Relaxed structures from a DFT study of an O vacancy near the interface of amorphous HfO2 on amorphous InGa3Zn2O8

They can include metastable forms and reference structures, such as a clean host or a free molecule. Learned potentials proposed many of the starting structures, and made any amorphous part.

A reaction's end (Ga30H2Hf40In10O159Zn20), relaxed in r2SCAN:
261
Lattice="11 0 0 0 11 0 0 0 25.96" pbc="T T T"
O 6.277 8.388 0.014
Ga 0.866 4.838 0.188
O 0.651 1.345 0.39
Ga 1.807 9.364 0.547
O 4.273 0 0.667
O 4.517 5.744 0.735
O 0.503 8.08 0.838
O 3.442 8.461 0.902
Zn 4.771 1.892 1.007
O 10.273 5.826 0.954
In 9.74 2.446 1.096
O 7.684 9.97 1.322
Zn 7.283 0.865 1.7
O 1.834 5.513 1.67
O 7.18 5.858 1.706
Zn 7.073 7.971 1.795
In 9.788 9.795 1.809
O 1.053 10.37 1.941
Ga 1.414 1.304 2.131
O 6.227 2.629 2.134
Zn 5.712 4.579 2.086
Ga 4.505 9.782 2.091
O 3.174 2.033 2.231
Ga 0.502 6.77 2.264
O 9.027 7.774 2.33
O 9.358 0.842 2.437
O 0.602 3.056 2.385
In 3.474 6.786 2.441
Ga 8.887 5.592 2.535
O 8.89 3.707 2.572
Zn 2.639 3.864 2.688
O 5.227 8.092 2.863
O 5.756 0.078 3.002
O 1.713 7.832 3.165
O 4.236 4.942 3.38
O 3.337 10.14 3.477
O 10.591 5.798 3.569
Zn 7.53 2.862 3.652
Ga 1.5 9.642 3.722
Zn 4.019 0.975 3.752
Ga 0.188 4.081 3.899
O 1.165 0.78 4.043
O 10.315 9.63 3.976
O 8.159 6.031 4.286
Ga 6.794 10.67 4.446
In 10.075 0.797 4.46
In 9.058 7.928 4.483
O 1.935 4.247 4.587
O 7.119 8.894 4.636
Ga 5.435 7.934 4.732
O 8.033 1.058 4.882
O 3.512 6.959 4.913
O 10.281 2.967 5.046
O 6.496 3.609 5.056
Ga 3.48 5.103 5.167
O 3.688 1.777 5.423
Ga 7.166 5.208 5.555
O 1.617 9.338 5.589
O 5.928 6.53 5.779
O 6.042 0.174 6.023
In 1.775 1.331 5.993
Zn 5.039 2.88 6.2
Ga 2.777 8.08 6.159
O 9.732 7.889 6.447
O 4.561 8.807 6.401
O 10.768 0.347 6.51
Zn 10.979 9.338 6.641
Ga 7.547 1.114 6.776
Ga 10.392 3.424 6.818
O 4.078 4.539 6.83
O 7.964 5.144 7.24
Ga 4.903 10.459 7.239
O 1.015 2.704 7.34
O 10.536 5.168 7.305
H 2.18 10.887 7.312
Zn 5.676 7.335 7.469
O 6.344 2.317 7.554
O 9.084 2.293 7.582
Ga 9.125 6.595 7.618
O 2.012 7.455 7.707
H 4.038 0.617 7.798
O 8.376 10.713 7.777
Ga 9.964 0.574 8.241
Zn 0.927 5.899 8.299
O 7.467 7.588 8.274
In 7.678 3.604 8.681
O 0.254 9.851 8.673
O 5.942 10.243 8.732
Ga 4.188 4.714 8.77
Ga 2.091 10.387 8.815
O 4.545 6.705 8.899
Ga 7.562 9.352 8.898
Zn 1.748 2.713 9.033
Zn 5.41 1.595 9.134
O 3.741 2.918 9.138
O 10.212 6.908 9.23
Ga 2.855 7.45 9.426
O 3.437 9.271 9.411
O 5.991 4.637 9.56
O 2.375 5.492 9.598
O 1.923 0.8 9.933
Ga 10.716 8.685 10.049
O 9.892 1.018 10.066
O 7.144 2.061 10.094
In 6.331 6.612 10.242
O 8.951 9.317 10.211
O 8.863 4.16 10.44
O 1.377 7.887 10.596
O 6.428 8.735 10.577
Ga 4.906 9.889 10.574
O 4.823 0.714 10.717
Ga 9.559 5.869 10.689
O 1.127 3.156 10.777
Ga 8.272 0.928 11.014
Zn 0.489 0.461 11.15
In 3.306 1.993 11.193
O 8.161 6.829 11.255
Ga 1.851 4.823 11.414
Zn 7.221 3.468 11.559
O 3.533 4.015 11.699
O 10.987 5.335 11.689
Ga 7.937 8.783 11.749
O 5.042 6.664 11.888
O 0.106 9.618 11.868
In 10.264 3.143 12.022
O 7.654 10.683 12.222
O 4.435 9.367 12.284
O 8.344 2.099 12.504
Ga 1.153 8.056 12.501
Ga 4.717 5.047 12.552
O 10.977 1.297 12.83
O 2.111 6.333 12.82
O 2.803 0.952 12.914
O 6.237 4.126 12.981
Zn 5.634 8.1 13.145
O 1.28 3.732 13.348
O 10.587 7.425 13.399
O 7.548 8.248 13.438
Zn 10.376 10.411 13.473
Zn 3.458 10.228 13.595
O 9.7 4.21 13.805
Hf 0.244 5.534 13.869
Hf 7.41 0.805 14.088
Hf 1.56 1.951 14.103
O 2.111 8.624 14.066
O 4.293 5.231 14.398
Zn 8.908 7.439 14.541
O 5.722 2.024 14.706
Hf 3.183 6.926 14.711
O 8.924 10.679 14.733
O 4.91 7.962 14.951
Hf 5.749 4.016 15.05
O 0.533 10.804 15.057
O 8.463 2.141 15.338
O 6.123 10.616 15.265
O 1.655 5.681 15.365
O 3.028 2.439 15.5
O 3.308 10.577 15.499
O 7.337 5.067 15.592
O 10.069 5.963 15.613
O 0.389 2.208 15.758
Hf 9.141 4.088 15.809
Hf 9.938 0.855 16.107
Hf 4.598 0.985 16.109
Hf 1.577 9.469 16.142
O 7.95 7.868 16.176
Hf 6.169 8.858 16.41
O 2.703 7.675 16.603
O 10.996 8.123 16.704
O 5.412 3.946 17.031
O 10.96 4.133 17.058
Hf 0.687 6.222 17.08
Hf 1.827 3 17.151
O 5.473 7.185 17.538
O 10.112 10.392 17.503
O 5.947 1.208 17.608
O 8.443 4.28 17.721
Hf 9.136 8.501 17.745
Hf 6.855 5.636 17.799
O 9.516 1.843 17.884
O 3.495 1.882 17.891
O 4.942 9.712 17.912
O 7.491 9.704 17.892
O 2.159 10.114 17.88
O 2.187 4.835 18.014
Hf 3.688 8.085 18.429
O 1.041 1.796 18.563
O 8.235 6.854 18.693
Hf 5.278 2.845 18.797
Hf 10.056 3.655 18.9
O 10.753 5.774 18.908
O 1.656 7.523 18.985
Hf 6.406 10.938 19.208
Hf 10.066 0.425 19.254
Hf 2.672 0.508 19.315
O 6.076 4.776 19.417
O 10.136 8.443 19.547
O 3.84 6.465 19.675
O 6.918 2.099 19.792
Hf 1.782 5.629 19.92
O 4.627 0.933 19.988
O 3.254 9.425 20.09
O 8.357 10.808 20.118
O 0.773 10.792 20.173
O 0.729 3.909 20.325
O 8.858 4.531 20.271
O 4.186 3.445 20.428
Hf 9.462 6.508 20.447
O 9.854 2.089 20.463
Hf 0.968 8.777 20.513
O 6.134 9.745 20.924
O 2.361 1.608 21.133
Hf 4.745 5.326 21.172
Hf 7.615 3.255 21.28
O 0.409 6.795 21.271
O 8.054 7.692 21.322
Hf 0.557 2.296 21.527
O 2.66 5.593 21.745
Hf 8.092 9.634 21.807
Hf 4.367 9.047 21.861
O 10.262 9.476 21.931
Hf 4.211 2.011 21.992
O 6.642 4.903 21.979
O 5.291 7.182 22.017
O 2.281 8.441 22.152
O 6.227 2.138 22.501
O 9.139 5.726 22.485
O 4.229 10.964 22.52
O 8.705 2.806 22.932
O 4.244 3.971 22.899
Hf 7.234 6.679 22.947
O 0.482 3.477 23.126
Hf 1.629 6.763 23.075
O 0.421 0.935 23.23
O 7.172 8.716 23.484
O 8.66 10.76 23.492
Hf 10.653 10.152 23.738
Hf 9.661 4.368 23.859
O 3.17 1.716 24.014
O 0.323 8.203 23.97
O 4.269 8.926 24.015
Hf 7.101 2.206 24.404
O 3.098 6.355 24.407
O 0.309 5.787 24.515
O 5.789 5.96 24.462
Hf 3.926 10.865 24.555
O 6.068 0.312 24.695
Hf 1.274 2.171 24.662
O 8.455 6.622 24.744
Hf 4.142 4.478 24.782
O 1.917 10.303 24.949
O 8.022 3.949 25.037
Hf 7.487 9.949 25.148
Hf 4.63 7.455 25.349
O 5.419 3.001 25.405
Hf 10.186 7.352 25.396
O 10.669 3.49 25.521
O 2.331 3.816 25.478
O 9.593 9.417 25.507
Zn 7.201 5.497 25.807
O 8.211 1.301 25.884

A reaction's end (Ga30H2Hf40In10O159Zn20), relaxed in HSE06:
261
Lattice="11 0 0 0 11 0 0 0 25.96" pbc="T T T"
O 6.215 8.438 0.026
Ga 0.819 4.868 0.15
O 0.572 1.35 0.399
Ga 1.758 9.404 0.575
O 4.263 0.029 0.668
O 4.477 5.78 0.734
O 10.228 5.89 0.931
O 0.4 8.169 0.856
O 3.396 8.497 0.898
Zn 4.743 1.923 1.016
In 9.72 2.448 1.092
O 7.709 10 1.282
O 1.792 5.574 1.61
Zn 7.269 0.859 1.709
O 7.151 5.857 1.698
Zn 7.015 8.034 1.796
In 9.764 9.843 1.825
O 1.014 10.406 1.977
Ga 1.363 1.319 2.135
O 6.256 2.663 2.119
Zn 5.659 4.607 2.053
Ga 4.44 9.803 2.088
O 3.115 2.066 2.195
Ga 0.494 6.825 2.233
O 0.586 3.12 2.309
In 3.444 6.806 2.442
O 8.931 7.821 2.379
O 9.278 0.927 2.531
Ga 8.845 5.768 2.53
Zn 2.542 3.916 2.611
O 9.026 3.82 2.683
O 5.175 8.111 2.869
O 5.724 0.07 2.975
O 1.712 7.892 3.099
O 4.175 4.922 3.329
O 10.581 5.897 3.543
O 3.284 10.2 3.474
Zn 7.533 2.914 3.598
Zn 3.998 1.001 3.732
Ga 10.822 4.086 3.689
Ga 1.475 9.66 3.764
O 10.296 9.663 3.947
O 1.082 0.928 4.036
O 8.185 6.101 4.326
O 1.858 4.254 4.548
In 9.025 8.017 4.538
Ga 6.61 10.628 4.499
In 10.004 0.746 4.592
Ga 5.398 7.876 4.733
O 7.042 8.88 4.674
O 3.416 6.903 4.841
O 7.905 0.894 5.024
O 10.368 2.964 5.08
O 6.627 3.611 5.079
Ga 3.49 5.082 5.127
O 3.758 2.064 5.24
In 1.762 2.353 5.456
Ga 7.223 5.231 5.576
O 1.556 9.244 5.593
O 5.838 6.404 5.712
O 5.665 0.107 6.025
Ga 2.731 7.999 6.146
Zn 5.117 2.972 6.19
O 4.542 8.636 6.345
O 9.651 8.011 6.494
O 10.563 0.295 6.602
H 1.426 0.523 6.631
H 2.189 0.537 6.655
Ga 7.198 0.898 6.805
Ga 10.36 3.576 6.846
O 4.019 4.526 6.817
Zn 0.013 9.367 6.787
O 10.544 5.339 7.138
O 1.027 2.915 7.296
O 7.958 5.186 7.281
Ga 4.498 10.305 7.283
Zn 5.635 7.233 7.426
O 6.303 2.29 7.576
Ga 9.109 6.659 7.627
O 9.136 2.49 7.674
O 2.115 7.369 7.741
O 8.209 10.811 7.898
Ga 9.78 0.784 8.192
O 7.386 7.624 8.239
Zn 0.93 5.895 8.27
O 5.772 10.333 8.641
In 7.651 3.6 8.699
O 0.626 9.694 8.662
Ga 4.181 4.651 8.786
Ga 2.461 10.278 8.76
Zn 1.805 2.57 8.945
O 4.56 6.626 8.916
Ga 7.442 9.377 8.901
O 3.793 2.837 9.112
Zn 5.471 1.488 9.208
O 10.204 6.851 9.213
Ga 2.867 7.35 9.507
O 6 4.609 9.577
O 2.388 5.403 9.585
O 2.026 0.728 9.82
O 3.446 9.091 9.864
O 9.92 0.962 10.028
Ga 10.809 8.663 9.985
O 7.187 2.021 10.1
O 9.01 9.257 10.112
In 6.322 6.613 10.217
O 8.878 4.124 10.464
O 6.474 8.792 10.524
O 1.311 7.674 10.63
O 1.18 3.058 10.73
Ga 9.581 5.832 10.684
O 4.845 0.686 10.814
Ga 4.92 9.858 10.759
Zn 0.566 0.384 11.025
Ga 8.33 0.908 11.017
In 3.292 1.955 11.175
O 8.16 6.803 11.178
Ga 1.863 4.734 11.379
Zn 7.264 3.443 11.579
O 3.563 3.978 11.674
O 0.005 5.242 11.68
Ga 8.025 8.749 11.681
O 0.167 9.571 11.835
O 5.102 6.65 11.912
In 10.305 3.097 12.01
O 7.773 10.633 12.206
O 8.369 2.062 12.514
Ga 4.728 5.022 12.54
Ga 1.158 7.984 12.491
O 4.734 9.44 12.517
O 0.02 1.24 12.734
O 2.145 6.262 12.842
O 2.801 0.883 12.891
O 6.243 4.097 12.983
Zn 5.78 8.003 13.237
O 1.304 3.653 13.317
O 10.633 7.339 13.398
O 7.684 8.198 13.379
Zn 10.409 10.417 13.411
Zn 3.474 10.187 13.622
O 9.741 4.146 13.816
Hf 0.296 5.457 13.861
O 2.145 8.579 14.047
Hf 7.432 0.751 14.08
Hf 1.556 1.863 14.083
O 4.319 5.186 14.393
Zn 8.97 7.395 14.55
O 5.736 1.985 14.712
Hf 3.204 6.877 14.711
O 8.97 10.659 14.708
Hf 5.782 3.977 15.039
O 4.955 7.869 14.996
O 0.578 10.808 15.039
O 8.464 2.092 15.339
O 6.157 10.581 15.292
O 1.687 5.627 15.377
O 3.011 2.36 15.489
O 3.328 10.526 15.531
O 7.37 5.012 15.599
O 10.107 5.904 15.61
O 0.36 2.218 15.72
Hf 9.175 4.032 15.809
Hf 9.955 0.826 16.092
Hf 4.615 0.944 16.107
Hf 1.594 9.435 16.134
O 7.968 7.847 16.168
Hf 6.182 8.82 16.435
O 2.712 7.647 16.599
O 0.006 8.085 16.696
O 5.434 3.942 17.037
Hf 1.828 2.969 17.125
O 10.972 4.098 17.079
Hf 0.691 6.178 17.071
O 10.122 10.359 17.485
O 5.949 1.191 17.611
O 5.499 7.158 17.581
O 8.467 4.254 17.73
Hf 9.145 8.47 17.736
Hf 6.865 5.584 17.805
O 9.534 1.816 17.872
O 3.505 1.867 17.877
O 4.952 9.686 17.922
O 7.5 9.666 17.902
O 2.168 10.061 17.883
O 2.183 4.801 18.013
Hf 3.693 8.057 18.43
O 1.061 1.746 18.522
O 8.252 6.822 18.692
Hf 5.272 2.819 18.794
Hf 10.064 3.631 18.911
O 10.765 5.75 18.92
O 1.666 7.498 18.992
Hf 10.07 0.398 19.235
Hf 6.4 10.916 19.196
Hf 2.673 0.484 19.293
O 6.122 4.716 19.444
O 10.137 8.422 19.544
O 3.834 6.415 19.656
O 6.903 2.077 19.802
Hf 1.777 5.604 19.91
O 4.618 0.923 19.978
O 3.265 9.399 20.087
O 8.353 10.796 20.098
O 0.779 10.768 20.156
O 0.742 3.877 20.326
O 8.886 4.51 20.307
O 9.898 2.051 20.437
O 4.192 3.439 20.434
Hf 9.454 6.504 20.446
Hf 0.969 8.759 20.496
O 6.125 9.751 20.914
O 2.362 1.58 21.117
Hf 4.714 5.327 21.182
Hf 7.541 3.297 21.258
O 0.397 6.79 21.274
O 8.048 7.697 21.326
Hf 0.567 2.266 21.52
O 2.645 5.606 21.745
Hf 8.078 9.643 21.787
Hf 4.364 9.065 21.863
O 10.244 9.481 21.923
Hf 4.195 2.009 21.988
O 6.604 4.938 21.995
O 5.259 7.195 22.003
O 2.267 8.45 22.141
O 6.196 2.174 22.515
O 9.102 5.755 22.522
O 4.237 10.979 22.536
O 8.664 2.813 22.89
O 4.206 3.974 22.901
Hf 7.197 6.713 22.946
O 0.475 3.452 23.125
Hf 1.609 6.785 23.062
O 0.409 0.937 23.236
O 7.087 8.76 23.441
O 8.636 10.759 23.475
Hf 10.628 10.16 23.722
Hf 9.659 4.335 23.802
O 3.142 1.722 24.019
O 0.333 8.232 23.977
O 4.222 8.943 24.018
Hf 7.068 2.255 24.408
O 3.062 6.367 24.412
O 0.264 5.806 24.49
O 5.746 5.995 24.466
Hf 3.91 10.881 24.568
O 6.075 0.35 24.718
Hf 1.249 2.169 24.675
Hf 4.102 4.504 24.77
O 8.373 6.79 24.761
O 7.999 4.021 24.971
O 1.907 10.353 24.989
Hf 7.465 9.941 25.11
O 5.391 3.045 25.421
Hf 10.154 7.384 25.369
Hf 4.584 7.479 25.353
O 10.629 3.512 25.516
O 2.291 3.829 25.47
O 9.569 9.451 25.473
Zn 7.201 5.559 25.781
O 8.199 1.41 25.91

A reaction's end (Ga30H2Hf40In10O159Zn20), relaxed in HSE06:
261
Lattice="11 0 0 0 11 0 0 0 25.96" pbc="T T T"
O 6.244 8.408 0.015
Ga 0.842 4.856 0.151
O 0.637 1.352 0.386
Ga 1.778 9.37 0.564
O 4.299 0.036 0.651
O 4.494 5.778 0.738
O 0.454 8.106 0.834
O 10.247 5.853 0.941
O 3.429 8.492 0.884
Zn 4.775 1.923 1.036
In 9.752 2.437 1.089
O 7.684 10.005 1.277
O 1.809 5.531 1.628
Zn 7.293 0.885 1.669
O 7.155 5.823 1.7
Zn 7.027 8.007 1.793
In 9.749 9.824 1.793
O 0.993 10.379 1.945
Ga 1.406 1.289 2.12
O 6.303 2.65 2.128
Zn 5.691 4.581 2.136
Ga 4.485 9.802 2.059
O 3.15 2.053 2.223
Ga 0.513 6.787 2.239
O 0.603 3.073 2.335
O 8.947 7.785 2.328
In 3.48 6.792 2.447
O 9.339 0.891 2.465
Ga 8.854 5.737 2.526
Zn 2.545 3.891 2.633
O 9.05 3.796 2.712
O 5.199 8.122 2.867
O 5.741 0.093 2.981
O 1.747 7.861 3.075
O 4.16 4.916 3.348
O 3.266 10.209 3.37
O 10.595 5.87 3.565
Zn 4.016 0.964 3.745
Zn 7.57 2.881 3.669
Ga 10.833 4.053 3.705
Ga 1.491 9.641 3.703
O 10.236 9.639 3.902
O 1.136 0.864 4.034
O 8.142 6.113 4.29
Ga 6.796 10.764 4.429
In 10.08 0.714 4.531
In 9.02 7.995 4.518
O 1.883 4.143 4.605
O 7.114 8.991 4.615
Ga 5.417 8.064 4.74
O 8.043 1.139 4.891
O 3.398 6.872 4.9
O 6.459 3.749 4.952
O 10.414 2.925 5.096
Ga 3.446 5.075 5.15
O 3.75 1.835 5.381
In 1.776 2.227 5.513
O 1.409 9.184 5.495
Ga 7.12 5.314 5.551
O 5.909 6.671 5.818
O 4.3 9.041 5.938
O 6.024 0.317 5.974
Zn 5.111 2.928 6.137
Ga 2.685 8.068 6.081
O 9.636 7.896 6.495
O 10.453 0.209 6.559
Zn 10.944 9.323 6.726
Ga 7.541 1.159 6.798
O 4.032 4.505 6.813
Ga 10.337 3.433 6.877
Ga 4.882 10.407 7.059
O 8.019 5.068 7.153
O 0.949 2.627 7.338
O 10.567 5.167 7.335
H 2.379 10.567 7.251
O 6.354 2.395 7.534
Zn 5.742 7.44 7.535
O 9.048 2.315 7.618
Ga 9.152 6.531 7.645
O 2.049 7.484 7.717
H 4.295 0.542 7.961
O 5.926 9.291 8.007
O 8.138 10.851 8.058
Ga 9.874 0.543 8.287
Zn 0.933 5.95 8.344
O 7.594 7.348 8.47
In 7.657 3.644 8.697
O 0.266 9.849 8.726
Ga 4.185 4.732 8.759
Ga 2.143 10.337 8.764
O 4.552 6.675 8.9
Ga 7.554 9.219 8.874
Zn 1.761 2.62 9.001
Zn 5.371 1.691 9.084
O 3.74 2.926 9.146
O 10.261 6.877 9.272
Ga 2.883 7.433 9.439
O 5.978 4.639 9.562
O 2.392 5.476 9.608
O 3.433 9.235 9.573
O 1.971 0.757 9.906
O 9.878 1.025 10.093
O 7.098 2.097 10.11
Ga 10.741 8.663 10.069
In 6.359 6.611 10.23
O 8.966 9.268 10.207
O 8.843 4.191 10.445
O 6.417 8.87 10.498
O 4.854 0.624 10.593
O 1.384 7.84 10.62
O 1.122 3.124 10.746
Ga 9.549 5.891 10.726
Ga 4.802 9.818 10.741
Ga 8.238 0.956 10.993
Zn 0.504 0.443 11.107
In 3.355 1.946 11.155
O 8.144 6.845 11.306
Ga 1.854 4.773 11.397
Zn 7.255 3.495 11.589
O 3.543 3.974 11.696
O 10.987 5.297 11.696
Ga 7.924 8.825 11.729
O 5.1 6.66 11.888
O 0.138 9.607 11.872
In 10.29 3.119 12.015
O 7.649 10.714 12.215
O 4.497 9.342 12.443
O 8.38 2.105 12.495
Ga 4.714 5.039 12.531
Ga 1.164 8.032 12.506
O 0.058 1.293 12.821
O 2.124 6.318 12.833
O 2.893 0.962 12.908
O 6.218 4.111 12.997
Zn 5.696 8.021 13.224
O 1.321 3.734 13.327
O 10.603 7.396 13.396
O 7.583 8.3 13.43
Zn 10.426 10.433 13.464
Zn 3.436 10.217 13.669
O 9.739 4.172 13.812
Hf 0.264 5.511 13.862
Hf 7.438 0.795 14.092
Hf 1.631 1.969 14.08
O 2.111 8.608 14.087
O 4.293 5.233 14.376
Zn 8.939 7.474 14.527
O 5.763 2.015 14.725
Hf 3.179 6.91 14.722
O 8.954 10.684 14.719
O 4.919 7.923 14.996
Hf 5.719 4.002 15.058
O 0.539 10.752 15.075
O 8.513 2.127 15.334
O 6.138 10.607 15.28
O 1.663 5.662 15.368
O 3.093 2.466 15.491
O 7.316 5.039 15.601
O 10.08 5.939 15.606
O 3.292 10.591 15.551
O 0.479 2.158 15.747
Hf 9.128 4.088 15.799
Hf 9.981 0.842 16.097
Hf 4.627 0.972 16.118
O 7.968 7.873 16.166
Hf 1.571 9.434 16.173
Hf 6.179 8.844 16.432
O 2.708 7.656 16.615
O 10.998 8.087 16.722
O 10.958 4.091 17.043
Hf 1.852 2.976 17.144
O 5.413 3.95 17.054
Hf 0.674 6.176 17.073
O 10.116 10.37 17.494
O 5.962 1.201 17.618
O 5.497 7.174 17.57
O 8.452 4.265 17.723
Hf 9.139 8.48 17.748
Hf 6.85 5.6 17.817
O 9.549 1.822 17.874
O 3.509 1.857 17.88
O 4.949 9.699 17.919
O 7.494 9.679 17.905
O 2.166 10.059 17.914
O 2.171 4.816 18.008
Hf 3.689 8.069 18.441
O 1.073 1.764 18.551
O 8.245 6.83 18.692
Hf 5.279 2.823 18.809
Hf 10.065 3.635 18.897
O 10.759 5.748 18.911
O 1.666 7.505 19.006
Hf 10.075 0.406 19.244
Hf 6.407 10.922 19.208
Hf 2.678 0.487 19.31
O 6.11 4.728 19.448
O 10.136 8.422 19.551
O 3.837 6.42 19.659
O 6.914 2.08 19.805
Hf 1.78 5.614 19.917
O 4.628 0.928 19.984
O 3.276 9.404 20.1
O 8.362 10.795 20.105
O 0.779 10.776 20.17
O 0.739 3.885 20.32
O 8.88 4.512 20.287
O 9.887 2.063 20.439
O 4.188 3.438 20.436
Hf 9.458 6.498 20.446
Hf 0.966 8.764 20.511
O 6.138 9.746 20.92
O 2.368 1.585 21.128
Hf 4.723 5.323 21.186
Hf 7.569 3.286 21.266
O 0.402 6.784 21.273
O 8.056 7.686 21.326
Hf 0.568 2.272 21.515
O 2.651 5.6 21.746
Hf 8.094 9.63 21.791
Hf 4.375 9.057 21.869
O 10.263 9.472 21.926
Hf 4.205 2.007 21.997
O 6.617 4.924 21.993
O 5.272 7.186 22.004
O 2.273 8.443 22.148
O 6.21 2.167 22.509
O 9.114 5.735 22.506
O 4.246 10.973 22.532
O 8.681 2.805 22.899
O 4.221 3.971 22.905
Hf 7.211 6.695 22.948
O 0.478 3.454 23.118
Hf 1.618 6.776 23.068
O 0.421 0.93 23.23
O 7.115 8.739 23.446
O 8.659 10.739 23.48
Hf 10.648 10.15 23.729
Hf 9.663 4.339 23.817
O 3.158 1.715 24.013
O 0.325 8.213 23.975
O 4.248 8.937 24.015
Hf 7.082 2.242 24.403
O 3.075 6.362 24.411
O 0.277 5.793 24.495
O 5.757 5.977 24.461
Hf 3.921 10.871 24.564
O 6.093 0.337 24.699
Hf 1.269 2.173 24.659
Hf 4.125 4.495 24.779
O 8.397 6.731 24.755
O 8.009 4.002 24.979
O 1.922 10.32 24.977
Hf 7.473 9.933 25.111
O 5.406 3.029 25.421
Hf 10.163 7.362 25.382
Hf 4.599 7.467 25.353
O 10.648 3.5 25.516
O 2.31 3.825 25.462
O 9.583 9.432 25.491
Zn 7.192 5.53 25.788
O 8.231 1.394 25.882
